Relaxed structures from a DFT study of Ar on Co's site at the basal ⟨a⟩ edge dislocation in Co (P63/mmc)

They can include metastable forms and reference structures, such as a clean host or a free molecule. Learned potentials proposed many of the starting structures, and made any amorphous part.

The defect in the dipole's cell (ArCo743, net moment 1232.9 μB), relaxed in RPBE with the first 496 atoms held:
744
Lattice="39.1538 0 0 0.0682 24.4975 2.1788 0 0 8.7151" pbc="T T T"
Co 9.427 5.296 0.511
Co 12.111 5.293 0.528
Co 4.012 5.225 0.642
Co 6.728 5.303 0.561
Co 14.832 5.261 0.603
Co 19.924 0.987 0.742
Co 1.569 1.085 0.725
Co 17.309 1.12 0.718
Co 4.181 1.202 0.7
Co 14.694 1.227 0.691
Co 6.795 1.272 0.68
Co 9.428 1.291 0.673
Co 12.07 1.279 0.676
Co 25.227 4.828 0.71
Co 27.77 4.785 0.712
Co 30.311 4.782 0.713
Co 32.853 4.818 0.712
Co 22.678 4.904 0.705
Co 35.397 4.888 0.71
Co 20.113 5.01 0.694
Co 37.952 4.985 0.704
Co 1.378 5.101 0.686
Co 17.511 5.135 0.667
Co 25.126 0.775 0.777
Co 22.529 0.862 0.76
Co 5.88 9.446 0.857
Co 10.704 9.447 0.927
Co 8.297 9.457 0.914
Co 13.114 9.45 0.887
Co 8.098 3.301 1.234
Co 10.758 3.294 1.22
Co 2.815 3.167 1.345
Co 16.056 3.208 1.316
Co 5.452 3.277 1.287
Co 13.414 3.287 1.257
Co 29.032 2.748 1.447
Co 23.881 2.838 1.432
Co 26.457 2.773 1.443
Co 31.605 2.765 1.446
Co 21.295 2.939 1.408
Co 36.756 2.914 1.421
Co 0.197 3.033 1.391
Co 18.688 3.068 1.37
Co 26.546 6.84 1.409
Co 29.05 6.818 1.407
Co 31.555 6.834 1.409
Co 24.046 6.899 1.417
Co 34.058 6.886 1.416
Co 21.556 6.989 1.432
Co 36.555 6.968 1.428
Co 39.034 7.077 1.449
Co 24.162 10.996 1.392
Co 21.711 11.099 1.433
Co 21.816 15.221 1.413
Co 19.091 7.109 1.463
Co 2.326 7.209 1.496
Co 16.668 7.256 1.538
Co 19.27 11.233 1.478
Co 16.831 11.371 1.524
Co 19.377 15.364 1.459
Co 16.923 15.485 1.489
Co 7.018 15.61 1.521
Co 9.498 15.634 1.53
Co 11.977 15.621 1.527
Co 14.454 15.571 1.511
Co 4.726 7.351 1.606
Co 4.603 11.448 1.552
Co 7.053 11.51 1.598
Co 9.497 11.519 1.625
Co 11.937 11.513 1.614
Co 14.385 11.471 1.573
Co 7.105 7.394 1.748
Co 14.284 7.38 1.679
Co 9.499 7.357 1.81
Co 11.901 7.366 1.789
Co 8.084 5.301 2.708
Co 10.768 5.293 2.689
Co 13.466 5.29 2.739
Co 2.685 5.163 2.847
Co 16.184 5.202 2.819
Co 5.364 5.279 2.782
Co 24.104 8.946 2.848
Co 26.58 8.887 2.831
Co 24.179 13.047 2.793
Co 21.736 13.16 2.842
Co 21.909 17.282 2.842
Co 23.828 0.813 2.948
Co 21.228 0.921 2.93
Co 2.875 1.147 2.892
Co 18.617 1.054 2.909
Co 5.487 1.244 2.867
Co 16.001 1.18 2.883
Co 8.109 1.286 2.854
Co 10.75 1.288 2.852
Co 13.384 1.26 2.861
Co 26.499 4.802 2.89
Co 29.041 4.779 2.891
Co 31.582 4.795 2.891
Co 34.124 4.849 2.89
Co 23.953 4.862 2.887
Co 36.673 4.933 2.886
Co 0.084 5.042 2.875
Co 21.398 4.954 2.88
Co 18.818 5.07 2.862
Co 21.639 9.041 2.872
Co 19.189 9.169 2.905
Co 2.234 9.27 2.934
Co 19.297 13.301 2.887
Co 16.854 13.429 2.932
Co 19.474 17.422 2.902
Co 17 17.535 2.927
Co 14.507 17.618 2.94
Co 6.996 17.656 2.944
Co 9.501 17.681 2.947
Co 12.005 17.668 2.946
Co 17.234 21.588 2.938
Co 4.356 21.657 2.92
Co 6.929 21.723 2.91
Co 12.077 21.736 2.91
Co 14.652 21.68 2.919
Co 9.502 21.751 2.907
Co 26.424 0.747 2.964
Co 16.754 9.315 2.956
Co 4.665 9.403 2.997
Co 14.325 9.43 3.032
Co 4.591 13.5 2.958
Co 14.402 13.522 2.971
Co 7.047 13.562 2.987
Co 9.499 13.581 2.998
Co 11.949 13.57 2.994
Co 22.46 21.324 3.022
Co 19.834 21.465 2.972
Co 9.501 9.449 3.107
Co 7.091 9.462 3.068
Co 11.908 9.45 3.091
Co 6.774 3.299 3.437
Co 9.428 3.297 3.399
Co 12.088 3.293 3.412
Co 1.503 3.099 3.549
Co 17.375 3.14 3.523
Co 4.133 3.23 3.496
Co 14.736 3.26 3.465
Co 25.169 2.801 3.617
Co 27.744 2.755 3.625
Co 30.319 2.752 3.626
Co 22.59 2.884 3.6
Co 35.466 2.864 3.609
Co 19.995 3.001 3.57
Co 38.051 2.971 3.586
Co 27.798 6.824 3.586
Co 30.302 6.821 3.586
Co 22.799 6.94 3.602
Co 25.295 6.865 3.591
Co 32.807 6.855 3.591
Co 35.308 6.923 3.6
Co 20.319 7.046 3.622
Co 37.798 7.02 3.615
Co 1.109 7.141 3.646
Co 22.936 11.042 3.591
Co 25.389 10.961 3.555
Co 20.49 11.164 3.634
Co 23.031 15.149 3.56
Co 20.598 15.294 3.617
Co 15.861 19.616 3.647
Co 5.689 19.667 3.643
Co 8.231 19.712 3.642
Co 10.772 19.718 3.642
Co 13.314 19.685 3.644
Co 21.213 23.411 3.63
Co 18.601 23.545 3.607
Co 3.012 23.633 3.595
Co 5.606 23.722 3.579
Co 13.402 23.739 3.573
Co 15.998 23.662 3.589
Co 8.2 23.768 3.565
Co 10.802 23.773 3.561
Co 17.873 7.18 3.671
Co 3.531 7.281 3.721
Co 18.051 11.304 3.68
Co 3.38 11.396 3.708
Co 15.61 11.429 3.727
Co 18.152 15.428 3.654
Co 15.69 15.533 3.68
Co 5.779 15.585 3.692
Co 8.258 15.627 3.706
Co 10.738 15.632 3.709
Co 13.216 15.601 3.699
Co 23.664 19.266 3.73
Co 21.01 19.397 3.677
Co 18.421 19.517 3.656
Co 23.829 23.294 3.657
Co 15.473 7.331 3.782
Co 5.828 11.487 3.755
Co 8.277 11.519 3.794
Co 10.717 11.517 3.803
Co 13.16 11.499 3.775
Co 5.916 7.396 3.861
Co 13.095 7.382 3.925
Co 8.299 7.373 3.97
Co 10.701 7.354 3.988
Co 6.728 5.302 4.919
Co 9.427 5.296 4.868
Co 12.111 5.294 4.886
Co 14.694 1.227 5.049
Co 6.795 1.272 5.037
Co 9.428 1.291 5.031
Co 12.07 1.279 5.034
Co 1.378 5.101 5.043
Co 17.511 5.135 5.024
Co 4.011 5.226 4.999
Co 14.831 5.261 4.96
Co 25.342 8.911 5.017
Co 27.82 8.871 5.004
Co 22.87 8.989 5.038
Co 22.956 13.097 4.997
Co 20.517 13.23 5.044
Co 23.109 17.205 4.966
Co 25.126 0.775 5.135
Co 22.529 0.862 5.118
Co 19.924 0.987 5.099
Co 1.569 1.085 5.083
Co 17.309 1.12 5.075
Co 4.181 1.202 5.058
Co 25.227 4.828 5.067
Co 27.77 4.785 5.07
Co 30.311 4.782 5.07
Co 32.853 4.818 5.07
Co 22.678 4.904 5.063
Co 35.397 4.888 5.068
Co 20.113 5.01 5.052
Co 37.952 4.985 5.061
Co 20.412 9.102 5.065
Co 1.014 9.201 5.09
Co 17.97 9.241 5.106
Co 3.45 9.34 5.14
Co 18.077 13.368 5.088
Co 15.628 13.481 5.131
Co 20.697 17.355 5.057
Co 18.241 17.482 5.096
Co 5.744 17.63 5.119
Co 13.257 17.647 5.123
Co 15.755 17.58 5.113
Co 8.248 17.673 5.125
Co 10.753 17.679 5.126
Co 18.531 21.53 5.132
Co 15.941 21.639 5.106
Co 5.642 21.695 5.093
Co 8.215 21.742 5.087
Co 10.789 21.749 5.087
Co 13.364 21.713 5.092
Co 5.88 9.446 5.214
Co 15.539 9.382 5.171
Co 13.114 9.45 5.245
Co 5.819 13.536 5.153
Co 8.274 13.576 5.174
Co 10.724 13.579 5.176
Co 13.175 13.552 5.164
Co 23.78 21.263 5.231
Co 21.144 21.395 5.174
Co 10.704 9.447 5.285
Co 8.297 9.457 5.272
Co 5.452 3.278 5.645
Co 8.099 3.301 5.591
Co 10.759 3.294 5.577
Co 13.414 3.287 5.615
Co 0.197 3.033 5.748
Co 18.688 3.068 5.727
Co 2.815 3.167 5.703
Co 16.056 3.208 5.674
Co 24.162 10.996 5.749
Co 6.902 23.75 5.75
Co 9.5 23.775 5.739
Co 12.103 23.761 5.744
Co 29.031 2.748 5.805
Co 23.881 2.838 5.789
Co 26.457 2.773 5.801
Co 31.605 2.765 5.803
Co 21.295 2.939 5.766
Co 36.756 2.914 5.778
Co 26.546 6.84 5.767
Co 29.05 6.818 5.765
Co 31.555 6.834 5.767
Co 24.046 6.899 5.774
Co 34.058 6.886 5.774
Co 21.556 6.989 5.789
Co 36.555 6.968 5.786
Co 19.091 7.109 5.82
Co 39.034 7.077 5.806
Co 21.711 11.099 5.791
Co 19.27 11.233 5.835
Co 21.816 15.221 5.771
Co 19.377 15.364 5.816
Co 16.923 15.485 5.847
Co 19.71 19.459 5.843
Co 17.138 19.57 5.829
Co 6.96 19.694 5.821
Co 9.501 19.72 5.82
Co 12.043 19.706 5.822
Co 14.587 19.655 5.824
Co 22.522 23.348 5.822
Co 25.137 23.254 5.847
Co 19.906 23.478 5.797
Co 17.298 23.608 5.777
Co 4.309 23.683 5.766
Co 14.7 23.706 5.76
Co 2.326 7.209 5.854
Co 16.668 7.256 5.895
Co 4.603 11.448 5.91
Co 16.831 11.371 5.882
Co 14.385 11.471 5.93
Co 7.018 15.61 5.879
Co 9.498 15.634 5.888
Co 11.977 15.621 5.884
Co 14.454 15.571 5.869
Co 22.325 19.331 5.877
Co 4.726 7.352 5.964
Co 14.284 7.38 6.036
Co 7.053 11.51 5.956
Co 9.497 11.519 5.982
Co 11.937 11.513 5.972
Co 7.105 7.393 6.106
Co 11.901 7.366 6.147
Co 9.498 7.357 6.167
Co 10.768 5.293 7.047
Co 5.364 5.28 7.14
Co 8.084 5.301 7.065
Co 13.467 5.29 7.097
Co 2.875 1.147 7.249
Co 5.487 1.244 7.225
Co 16.001 1.18 7.24
Co 8.109 1.286 7.211
Co 10.75 1.288 7.21
Co 13.385 1.26 7.218
Co 26.499 4.802 7.247
Co 29.041 4.779 7.249
Co 31.582 4.795 7.249
Co 34.124 4.849 7.248
Co 23.953 4.862 7.244
Co 36.673 4.933 7.244
Co 0.084 5.042 7.233
Co 21.398 4.954 7.237
Co 18.818 5.07 7.22
Co 2.685 5.163 7.205
Co 16.184 5.202 7.176
Co 24.104 8.946 7.205
Co 26.58 8.887 7.188
Co 21.639 9.041 7.229
Co 24.179 13.047 7.151
Co 21.736 13.16 7.199
Co 19.297 13.3 7.245
Co 21.909 17.282 7.2
Co 26.424 0.747 7.322
Co 23.828 0.813 7.305
Co 21.228 0.921 7.288
Co 18.617 1.054 7.266
Co 19.189 9.169 7.262
Co 2.234 9.27 7.291
Co 16.754 9.314 7.314
Co 16.854 13.429 7.289
Co 4.591 13.5 7.315
Co 14.402 13.522 7.328
Co 7.047 13.562 7.345
Co 19.474 17.422 7.259
Co 17.001 17.535 7.285
Co 14.507 17.618 7.297
Co 6.996 17.656 7.302
Co 9.501 17.681 7.305
Co 12.005 17.668 7.304
Co 19.834 21.465 7.33
Co 17.234 21.588 7.296
Co 4.356 21.658 7.278
Co 6.929 21.723 7.268
Co 12.077 21.736 7.267
Co 14.652 21.68 7.276
Co 9.502 21.751 7.265
Co 4.665 9.403 7.354
Co 14.325 9.43 7.389
Co 7.091 9.461 7.426
Co 11.908 9.45 7.449
Co 9.499 13.581 7.356
Co 11.949 13.57 7.351
Co 22.461 21.324 7.38
Co 9.501 9.449 7.464
Co 6.773 3.299 7.794
Co 9.428 3.296 7.756
Co 12.088 3.293 7.769
Co 14.736 3.26 7.823
Co 19.995 3.001 7.927
Co 38.051 2.971 7.944
Co 1.503 3.099 7.906
Co 17.375 3.14 7.881
Co 4.133 3.23 7.853
Co 27.798 6.824 7.944
Co 30.302 6.821 7.944
Co 25.295 6.865 7.948
Co 32.807 6.855 7.948
Co 22.936 11.042 7.948
Co 25.389 10.961 7.912
Co 23.031 15.149 7.917
Co 5.605 23.722 7.937
Co 13.402 23.739 7.93
Co 15.998 23.662 7.947
Co 8.2 23.768 7.922
Co 10.802 23.773 7.919
Co 25.169 2.801 7.975
Co 27.744 2.755 7.982
Co 30.319 2.752 7.983
Co 22.59 2.884 7.958
Co 35.466 2.864 7.967
Co 22.799 6.94 7.959
Co 35.308 6.923 7.958
Co 20.319 7.046 7.98
Co 37.798 7.02 7.973
Co 1.109 7.141 8.003
Co 17.873 7.18 8.028
Co 20.49 11.164 7.992
Co 18.051 11.304 8.037
Co 20.598 15.294 7.975
Co 18.152 15.428 8.011
Co 15.69 15.532 8.037
Co 5.779 15.585 8.049
Co 21.01 19.397 8.035
Co 18.421 19.517 8.013
Co 15.861 19.616 8.005
Co 5.689 19.667 8
Co 8.231 19.712 7.999
Co 10.772 19.718 8
Co 13.314 19.685 8.001
Co 23.829 23.294 8.014
Co 21.214 23.411 7.987
Co 18.601 23.545 7.965
Co 3.012 23.633 7.953
Co 3.531 7.281 8.078
Co 15.473 7.33 8.139
Co 3.38 11.396 8.066
Co 15.61 11.429 8.085
Co 5.828 11.487 8.112
Co 13.16 11.5 8.132
Co 8.258 15.627 8.063
Co 10.738 15.632 8.067
Co 13.216 15.601 8.056
Co 23.664 19.265 8.088
Co 5.916 7.397 8.218
Co 8.276 11.519 8.152
Co 10.717 11.517 8.16
Co 8.298 7.372 8.327
Co 10.701 7.354 8.346
Co 13.095 7.382 8.282
Co 23.109 17.205 9.323
Co 25.342 8.911 9.374
Co 27.82 8.871 9.362
Co 22.87 8.989 9.395
Co 20.412 9.102 9.423
Co 1.014 9.201 9.448
Co 22.956 13.097 9.354
Co 20.517 13.23 9.401
Co 18.077 13.368 9.446
Co 20.697 17.355 9.415
Co 5.642 21.695 9.45
Co 8.215 21.742 9.444
Co 10.789 21.749 9.444
Co 13.364 21.713 9.449
Co 17.97 9.241 9.464
Co 3.45 9.34 9.498
Co 15.539 9.382 9.529
Co 5.819 13.536 9.511
Co 15.628 13.481 9.489
Co 8.274 13.576 9.531
Co 10.724 13.579 9.534
Co 13.175 13.551 9.521
Co 18.241 17.482 9.453
Co 5.744 17.63 9.477
Co 13.257 17.647 9.48
Co 15.755 17.58 9.471
Co 8.248 17.673 9.482
Co 10.753 17.679 9.484
Co 21.144 21.395 9.532
Co 18.531 21.53 9.49
Co 15.941 21.639 9.463
Co 23.78 21.263 9.588
Co 17.298 23.608 10.134
Co 4.309 23.683 10.124
Co 6.902 23.75 10.108
Co 14.7 23.706 10.117
Co 9.5 23.776 10.097
Co 12.103 23.761 10.102
Co 22.325 19.33 10.234
Co 19.71 19.459 10.2
Co 17.138 19.57 10.187
Co 6.96 19.694 10.178
Co 9.501 19.72 10.178
Co 12.043 19.706 10.179
Co 14.587 19.655 10.181
Co 22.522 23.348 10.18
Co 25.137 23.254 10.204
Co 19.906 23.478 10.154
Co 38.12 0.964 0.745
Co 27.72 0.736 0.791
Co 30.321 0.737 0.795
Co 32.92 0.762 0.78
Co 35.517 0.845 0.764
Co 24.245 15.086 1.343
Co 34.177 2.823 1.438
Co 26.615 10.936 1.365
Co 29.065 10.917 1.357
Co 31.516 10.912 1.361
Co 33.972 10.961 1.381
Co 36.429 11.055 1.426
Co 36.326 15.19 1.417
Co 38.875 11.195 1.467
Co 2.161 11.331 1.508
Co 38.776 15.325 1.452
Co 2.077 15.452 1.482
Co 4.543 15.548 1.504
Co 29.049 17.149 2.542
Co 26.657 17.123 2.588
Co 31.367 17.074 2.59
Co 26.626 12.988 2.75
Co 29.064 12.974 2.73
Co 31.502 12.964 2.741
Co 24.292 17.134 2.715
Ar 33.816 17.449 2.699
Co 29.057 8.862 2.823
Co 31.537 8.874 2.83
Co 34.018 8.925 2.846
Co 33.971 12.985 2.786
Co 36.422 13.113 2.83
Co 36.332 17.226 2.848
Co 36.817 0.901 2.936
Co 0.266 1.023 2.915
Co 36.491 9.011 2.867
Co 38.948 9.131 2.893
Co 38.857 13.26 2.877
Co 2.143 13.394 2.917
Co 38.702 17.391 2.898
Co 2.017 17.506 2.92
Co 4.499 17.595 2.935
Co 1.783 21.56 2.936
Co 29.021 0.729 2.974
Co 31.624 0.744 2.968
Co 34.219 0.798 2.951
Co 35.746 21.347 3.004
Co 38.347 21.444 2.967
Co 25.095 21.224 3.077
Co 27.736 21.212 3.117
Co 30.386 21.217 3.116
Co 33.033 21.226 3.114
Co 27.867 15.045 3.437
Co 30.273 15.033 3.437
Co 27.839 10.92 3.539
Co 30.288 10.911 3.538
Co 32.685 14.933 3.491
Co 25.456 15.052 3.487
Co 32.892 2.792 3.621
Co 32.742 10.933 3.551
Co 35.206 11.002 3.586
Co 37.656 11.124 3.627
Co 35.144 15.037 3.57
Co 37.571 15.25 3.615
Co 0.855 15.392 3.647
Co 3.151 19.591 3.647
Co 36.97 23.4 3.637
Co 0.418 23.516 3.614
Co 0.943 11.262 3.666
Co 3.311 15.504 3.673
Co 37.181 19.374 3.669
Co 0.602 19.49 3.653
Co 26.441 23.232 3.677
Co 29.07 23.22 3.684
Co 31.706 23.23 3.678
Co 34.345 23.28 3.655
Co 26.372 19.206 3.81
Co 29.035 19.209 3.843
Co 34.613 19.417 3.779
Co 31.621 19.21 3.863
Co 27.856 17.134 4.735
Co 30.247 17.139 4.737
Co 25.479 17.11 4.822
Co 25.403 13.01 4.949
Co 27.848 12.98 4.915
Co 30.286 12.966 4.912
Co 32.613 17.023 4.883
Co 30.297 8.864 5.004
Co 32.778 8.895 5.017
Co 35.256 8.961 5.036
Co 32.736 12.972 4.955
Co 35.194 13.051 4.997
Co 37.636 13.186 5.035
Co 35.106 17.182 5.036
Co 27.719 0.735 5.148
Co 30.321 0.731 5.149
Co 32.923 0.769 5.137
Co 35.516 0.845 5.122
Co 38.118 0.959 5.103
Co 37.721 9.068 5.058
Co 0.921 13.33 5.077
Co 3.367 13.451 5.117
Co 37.493 17.327 5.054
Co 0.781 17.45 5.089
Co 3.255 17.554 5.108
Co 0.488 21.502 5.129
Co 3.072 21.613 5.106
Co 37.034 21.376 5.17
Co 26.415 21.208 5.28
Co 29.063 21.211 5.298
Co 31.735 21.205 5.304
Co 34.389 21.271 5.266
Co 26.663 15.043 5.637
Co 29.069 15.045 5.61
Co 31.472 15.007 5.643
Co 26.614 10.935 5.723
Co 29.062 10.914 5.717
Co 31.513 10.918 5.721
Co 33.974 10.96 5.744
Co 33.916 15.048 5.676
Co 24.244 15.087 5.702
Co 34.178 2.825 5.796
Co 36.432 11.059 5.784
Co 38.877 11.194 5.826
Co 36.354 15.182 5.766
Co 38.786 15.327 5.812
Co 2.081 15.452 5.84
Co 38.469 19.434 5.837
Co 1.877 19.542 5.828
Co 4.421 19.633 5.823
Co 33.025 23.249 5.844
Co 35.657 23.331 5.824
Co 38.27 23.451 5.802
Co 1.717 23.577 5.783
Co 2.162 11.331 5.866
Co 4.544 15.548 5.862
Co 33.132 19.182 5.921
Co 35.864 19.316 5.895
Co 27.756 23.218 5.861
Co 30.394 23.216 5.855
Co 25.017 19.219 5.95
Co 27.716 19.203 6.017
Co 30.362 19.207 6.023
Co 26.669 17.12 6.944
Co 29.061 17.142 6.906
Co 31.461 17.133 6.927
Co 33.861 17.092 7.048
Co 26.628 12.989 7.107
Co 29.07 12.979 7.089
Co 31.509 12.968 7.109
Co 33.961 13.009 7.147
Co 24.295 17.136 7.073
Co 29.058 8.863 7.181
Co 31.537 8.874 7.188
Co 34.018 8.924 7.205
Co 36.49 9.012 7.225
Co 36.417 13.115 7.19
Co 38.854 13.263 7.235
Co 36.27 17.252 7.193
Co 29.018 0.735 7.328
Co 31.622 0.742 7.322
Co 34.218 0.799 7.306
Co 36.82 0.904 7.289
Co 0.268 1.024 7.271
Co 38.947 9.132 7.251
Co 2.142 13.394 7.275
Co 38.698 17.388 7.252
Co 2.011 17.505 7.279
Co 4.498 17.595 7.292
Co 38.342 21.44 7.324
Co 1.781 21.56 7.294
Co 25.095 21.223 7.434
Co 33.059 21.206 7.449
Co 35.716 21.305 7.391
Co 27.736 21.21 7.474
Co 30.375 21.224 7.472
Co 27.87 15.047 7.796
Co 30.279 15.041 7.798
Co 32.695 15.036 7.826
Co 25.457 15.051 7.844
Co 27.839 10.923 7.896
Co 30.288 10.914 7.896
Co 32.744 10.937 7.906
Co 35.202 11.01 7.939
Co 35.126 15.094 7.889
Co 32.891 2.79 7.98
Co 37.654 11.127 7.984
Co 0.942 11.264 8.024
Co 37.558 15.253 7.974
Co 0.85 15.394 8.006
Co 3.309 15.504 8.03
Co 37.177 19.371 8.026
Co 0.599 19.487 8.009
Co 3.15 19.59 8.003
Co 26.442 23.231 8.034
Co 29.072 23.219 8.042
Co 31.717 23.228 8.025
Co 34.338 23.276 8.009
Co 36.961 23.39 7.987
Co 0.416 23.515 7.97
Co 31.699 19.231 8.132
Co 34.485 19.225 8.089
Co 26.373 19.203 8.167
Co 29.038 19.209 8.208
Co 27.855 17.136 9.093
Co 30.25 17.139 9.086
Co 32.616 17.151 9.06
Co 25.48 17.108 9.178
Co 35.089 17.131 9.226
Co 25.404 13.01 9.306
Co 27.849 12.982 9.272
Co 30.288 12.974 9.272
Co 32.733 12.982 9.298
Co 35.198 13.056 9.343
Co 30.296 8.863 9.361
Co 32.777 8.893 9.373
Co 35.256 8.963 9.392
Co 37.721 9.068 9.415
Co 37.634 13.188 9.393
Co 0.92 13.331 9.434
Co 37.481 17.326 9.407
Co 0.774 17.45 9.448
Co 3.366 13.452 9.474
Co 3.253 17.553 9.464
Co 37.052 21.389 9.523
Co 0.491 21.503 9.485
Co 3.072 21.613 9.463
Co 26.415 21.208 9.637
Co 31.676 21.258 9.629
Co 34.414 21.274 9.588
Co 29.058 21.215 9.661
Co 26.668 15.044 9.994
Co 29.081 15.046 9.967
Co 31.507 15.047 9.983
Co 33.905 14.984 10.031
Co 1.717 23.577 10.14
Co 35.915 19.327 10.187
Co 33.017 19.417 10.189
Co 38.476 19.432 10.197
Co 1.879 19.541 10.184
Co 4.421 19.633 10.18
Co 27.754 23.221 10.218
Co 30.382 23.24 10.223
Co 33.032 23.245 10.205
Co 35.659 23.346 10.175
Co 38.271 23.456 10.159
Co 25.018 19.216 10.308
Co 27.719 19.209 10.371
Co 30.386 19.205 10.373
